Relaxed structures from a DFT study of Se on Si's site next to interstitial O in Si (Fd-3m)

They can include metastable forms, forms that only their symmetry keeps from distorting, and reference structures, such as a clean host or a free molecule. Many lattices were held, and may come from another functional. Learned potentials proposed many of the starting structures, and made any amorphous part.

A supercell with the defect (1 O, 1 Se and 215 Si atoms), relaxed in r2SCAN:
217
Lattice="16.3327 0 0 0 0 16.3327 0 -16.3327 0" pbc="T T T"
Si 6.119 -15.654 0.684
Si 0.684 -15.647 0.692
Si 11.56 -15.649 0.696
Si 3.403 -12.935 0.683
Si 8.844 -12.929 0.684
Si 14.287 -12.911 0.707
Si 0.685 -10.204 0.685
Si 6.125 -10.208 0.679
Si 11.568 -10.203 0.683
Si 3.407 -7.487 0.673
Si 8.85 -7.484 0.678
Si 14.293 -7.485 0.687
Si 0.682 -4.762 0.679
Si 6.132 -4.766 0.671
Si 11.574 -4.759 0.674
Si 3.416 -2.044 0.695
Si 8.836 -2.042 0.691
Si 14.292 -2.037 0.684
Si 4.76 -14.294 2.047
Si 15.653 -14.287 2.048
Si 2.041 -11.575 2.041
Si 7.484 -11.568 2.043
Si 15.652 -8.859 2.037
Si 4.765 -8.848 2.038
Si 10.208 -8.843 2.042
Si 2.045 -6.129 2.031
Si 7.49 -6.124 2.037
Si 12.932 -6.119 2.04
Si 4.782 -3.404 2.035
Si 10.214 -3.4 2.038
Si 15.655 -3.402 2.04
Si 2.046 -0.681 2.044
Si 7.484 -0.678 2.043
Si 12.929 -0.679 2.045
Si 10.201 -14.287 2.051
Si 12.925 -11.557 2.056
Si 3.399 -15.656 3.41
Si 8.843 -15.654 3.408
Si 14.291 -15.652 3.404
Si 0.68 -12.932 3.409
Si 6.124 -12.934 3.403
Si 11.567 -12.928 3.408
Si 3.407 -10.219 3.397
Si 8.848 -10.208 3.402
Si 14.291 -10.209 3.41
Si 0.69 -7.513 3.376
Si 6.131 -7.49 3.397
Si 11.571 -7.483 3.401
Si 3.42 -4.774 3.382
Si 8.856 -4.766 3.395
Si 14.293 -4.764 3.402
Si 0.685 -2.046 3.399
Si 6.134 -2.047 3.393
Si 11.57 -2.043 3.405
Si 15.651 -6.172 4.718
Si 2.059 -3.419 4.735
Si 7.492 -3.404 4.745
Si 4.781 -0.687 4.747
Si 2.034 -14.297 4.775
Si 7.481 -14.294 4.767
Si 12.93 -14.292 4.765
Si 4.764 -11.576 4.764
Si 10.205 -11.569 4.767
Si 15.651 -11.573 4.77
Si 2.046 -8.863 4.753
Si 7.489 -8.848 4.762
Si 12.929 -8.848 4.759
Si 4.772 -6.133 4.756
Si 10.215 -6.121 4.763
Si 12.932 -3.4 4.766
Si 10.207 -0.682 4.764
Si 15.656 -0.683 4.757
Si 0.717 -4.85 6.04
Si 0.674 -15.669 6.137
Si 6.118 -15.656 6.128
Si 11.572 -15.657 6.125
Si 3.398 -12.935 6.13
Si 8.845 -12.935 6.125
Si 14.287 -12.938 6.134
Si 0.68 -10.211 6.125
Si 6.131 -10.219 6.12
Si 11.569 -10.206 6.122
Si 3.418 -7.514 6.109
Si 8.854 -7.487 6.121
Si 14.289 -7.496 6.118
Si 6.146 -4.774 6.107
Si 11.573 -4.76 6.131
Si 3.436 -2.067 6.092
Si 8.832 -2.044 6.111
Si 14.311 -2.048 6.123
Si 15.694 -3.505 7.361
Si 2.086 -0.703 7.441
Si 4.752 -14.297 7.494
Si 10.207 -14.293 7.487
Si 15.649 -14.3 7.508
Si 2.04 -11.571 7.488
Si 7.486 -11.575 7.486
Si 12.928 -11.563 7.486
Si 4.775 -8.863 7.481
Si 10.212 -8.845 7.485
Si 15.654 -8.849 7.482
Si 2.062 -6.159 7.465
Si 7.496 -6.129 7.482
Si 12.935 -6.126 7.485
Si 4.793 -3.419 7.469
Si 10.192 -3.399 7.471
Si 7.483 -0.681 7.481
Si 12.934 -0.686 7.488
Si 0.879 -2.304 8.649
Si 8.835 -15.647 8.844
Si 6.118 -12.932 8.848
Si 11.528 -12.888 8.843
Si 3.402 -10.211 8.847
Si 8.842 -10.204 8.843
Si 14.289 -10.202 8.847
Si 0.688 -7.494 8.839
Si 6.151 -7.513 8.838
Si 11.572 -7.483 8.846
Si 3.488 -4.851 8.81
Si 8.848 -4.762 8.846
Si 14.327 -4.771 8.81
Si 6.129 -2.046 8.843
Si 11.533 -2.023 8.817
Si 3.39 -15.669 8.853
Si 14.176 -15.564 8.867
Si 0.672 -12.926 8.856
O 16.164 -1.621 9.7
Si 12.811 -3.5 10.045
Si 2.019 -14.299 10.211
Si 7.479 -14.287 10.208
Si 12.863 -14.207 10.233
Si 4.757 -11.573 10.209
Si 15.648 -11.557 10.212
Si 10.185 -11.545 10.217
Si 7.491 -8.859 10.208
Si 2.045 -8.849 10.206
Si 12.931 -8.841 10.208
Si 4.81 -6.173 10.209
Si 10.206 -6.127 10.204
Si 15.665 -6.124 10.195
Si 2.167 -3.506 10.166
Si 7.487 -3.402 10.205
Si 4.77 -0.683 10.204
Si 10.196 -0.667 10.204
Si 15.425 -0.399 10.435
Si 0.717 -4.77 11.533
Si 3.404 -2.048 11.549
Si 6.124 -15.652 11.569
Si 11.515 -15.599 11.564
Si 3.394 -12.938 11.573
Si 8.82 -12.911 11.573
Si 14.274 -12.89 11.586
Si 0.68 -10.202 11.572
Si 6.117 -10.209 11.569
Si 11.56 -10.192 11.572
Si 3.409 -7.496 11.571
Si 8.841 -7.485 11.567
Si 14.296 -7.479 11.564
Si 6.126 -4.763 11.567
Si 11.563 -4.771 11.563
Si 8.843 -2.037 11.568
Si 0.659 -15.563 11.684
Se 14.124 -1.985 11.736
Si 4.763 -14.292 12.93
Si 10.171 -14.265 12.945
Si 2.041 -11.563 12.932
Si 7.472 -11.557 12.935
Si 12.913 -11.543 12.947
Si 4.768 -8.848 12.931
Si 10.204 -8.835 12.933
Si 15.652 -8.841 12.93
Si 2.042 -6.126 12.925
Si 7.487 -6.119 12.929
Si 12.936 -6.113 12.924
Si 4.761 -3.4 12.928
Si 10.216 -3.394 12.923
Si 2.039 -0.686 12.926
Si 7.482 -0.679 12.931
Si 15.627 -14.206 12.998
Si 15.815 -3.5 13.049
Si 12.764 -0.487 13.096
Si 3.402 -15.657 14.288
Si 8.831 -15.649 14.3
Si 14.296 -15.599 14.346
Si 0.684 -12.887 14.333
Si 6.119 -12.928 14.294
Si 11.561 -12.924 14.299
Si 3.406 -10.206 14.291
Si 8.845 -10.203 14.292
Si 14.288 -10.192 14.3
Si 0.681 -7.483 14.288
Si 6.127 -7.483 14.289
Si 11.572 -7.475 14.288
Si 3.397 -4.76 14.287
Si 8.854 -4.759 14.286
Si 14.297 -4.771 14.297
Si 0.71 -2.023 14.327
Si 6.123 -2.043 14.29
Si 11.53 -2.037 14.33
Si 2.042 -8.845 15.648
Si 4.765 -6.121 15.645
Si 10.211 -6.118 15.649
Si 7.49 -3.4 15.646
Si 12.937 -3.394 15.644
Si 2.041 -14.293 15.653
Si 7.476 -14.287 15.659
Si 12.915 -14.265 15.689
Si 4.761 -11.569 15.655
Si 10.203 -11.562 15.657
Si 15.643 -11.544 15.676
Si 7.485 -8.843 15.652
Si 12.927 -8.835 15.656
Si 15.656 -6.127 15.654
Si 2.056 -3.399 15.668
Si 4.764 -0.682 15.653
Si 10.184 -0.667 15.676
Si 15.656 -0.667 15.665
